Relaxed surfaces of NaPbAt3 (Imm2)

Miller indices refer to the conventional cell with roughly a = 4.7 Å, b = 6.5 Å, c = 13.9 Å. A slab's termination, or an adsorbate's site, needn't be the most stable one. Unless it was free, the lattice is the bulk crystal's, which may come from another functional.

A (011) slab (9 At, 3 Na and 3 Pb atoms), relaxed in r2SCAN+rVV10 with the first 5 atoms held:
15
Lattice="4.6305 0 0 2.3152 7.606 0 0 0 30.7171" pbc="T T F"
At 2.315 5.028 13.343
Pb 4.63 2.917 14.356
At 2.315 0.784 15.38
Na 2.315 6.283 16.391
At 4.63 4.235 17.374
At 2.315 2.178 7.403
Pb 4.63 0.155 8.46
At 4.63 5.508 9.278
Na 2.315 3.479 10.435
At 4.63 1.322 11.332
At 4.63 0.328 19.237
Pb 4.63 5.926 20.458
At 2.315 3.713 21.368
Na 4.63 1.59 22.256
At 4.63 7.254 23.286

A (010) slab (15 At, 5 Na and 5 Pb atoms), relaxed in r2SCAN+rVV10:
25
Lattice="4.6305 0 0 0 13.7146 0 0 0 27.9824" pbc="T T F"
At 0 4.581 7.089
At 0 0.025 7.401
At 0 9.23 7.397
Na 2.315 2.181 7.504
Pb 2.315 6.966 7.549
Pb 0 0.077 10.599
At 2.315 2.441 10.721
At 2.315 6.765 10.675
Na 0 9.158 10.672
At 2.315 11.403 10.734
Na 2.315 2.103 13.991
At 0 4.558 13.991
Pb 2.315 6.895 13.991
At 0 9.23 13.991
At 0 13.648 13.991
At 2.315 11.403 17.248
At 2.315 2.441 17.262
At 2.315 6.765 17.307
Na 0 9.158 17.31
Pb 0 0.077 17.383
Pb 2.315 6.966 20.433
Na 2.315 2.181 20.479
At 0 0.025 20.581
At 0 9.23 20.585
At 0 4.581 20.893

A (103) slab (15 At, 5 Na and 5 Pb atoms), relaxed in r2SCAN+rVV10 with the first 5 atoms held:
25
Lattice="6.5812 0 0 -3.2906 9.7604 0 0 0 27.9659" pbc="T T F"
At 0 6.288 13.916
At 3.291 3.13 14.013
Na 3.291 6.42 14.049
Pb 0 9.581 13.956
At 3.291 9.663 14.039
At 0 6.413 7.334
At 3.291 3.114 7.424
At 3.291 9.715 7.497
Na 0 3.218 7.608
Pb 3.291 6.568 7.58
Pb 3.291 3.046 10.676
At 3.291 6.436 10.696
At 0 9.562 10.667
Na 3.291 9.747 10.707
At 0 3.22 10.828
At 0 2.982 17.226
Na 3.291 3.166 17.28
Pb 0 6.382 17.343
At 3.291 6.387 17.3
At 0 9.643 17.262
Pb 0 2.911 20.352
At 0 6.352 20.538
Na 0 9.544 20.505
At 3.291 3.053 20.569
At 3.291 9.559 20.607

A (114) slab (18 At, 6 Na and 6 Pb atoms), relaxed in r2SCAN+rVV10 with the first 12 atoms held:
30
Lattice="8.047 0 0 1.3056 10.2171 0 0 0 29.3509" pbc="T T F"
At 6.715 3.225 11.774
At 1.332 8.985 12.493
Pb 1.359 1.743 12.958
At 2.691 4.735 13.441
Na 4.023 7.707 13.903
At 4.05 0.418 14.316
At 6.715 6.178 15.035
Pb 8.047 9.152 15.5
At 8.074 1.927 15.983
Na 1.359 4.899 16.445
At 2.691 7.828 16.858
At 4.05 3.37 17.577
At 5.371 4.371 7.455
Pb 6.839 7.326 8.116
At 6.698 0.056 8.329
Na 7.961 3.013 8.813
At 1.415 5.922 8.891
At 2.673 1.545 9.899
Pb 4.039 4.432 10.421
At 5.393 7.522 10.844
Na 5.438 0.298 11.302
Pb 5.4 6.393 18.185
At 6.774 9.358 18.5
Na 6.761 2.134 19.096
At 8.074 5.06 19.385
At 1.331 0.663 20.146
Pb 2.827 3.393 20.49
At 4.178 6.553 21.139
Na 5.212 9.53 21.301
At 5.289 2.076 21.959
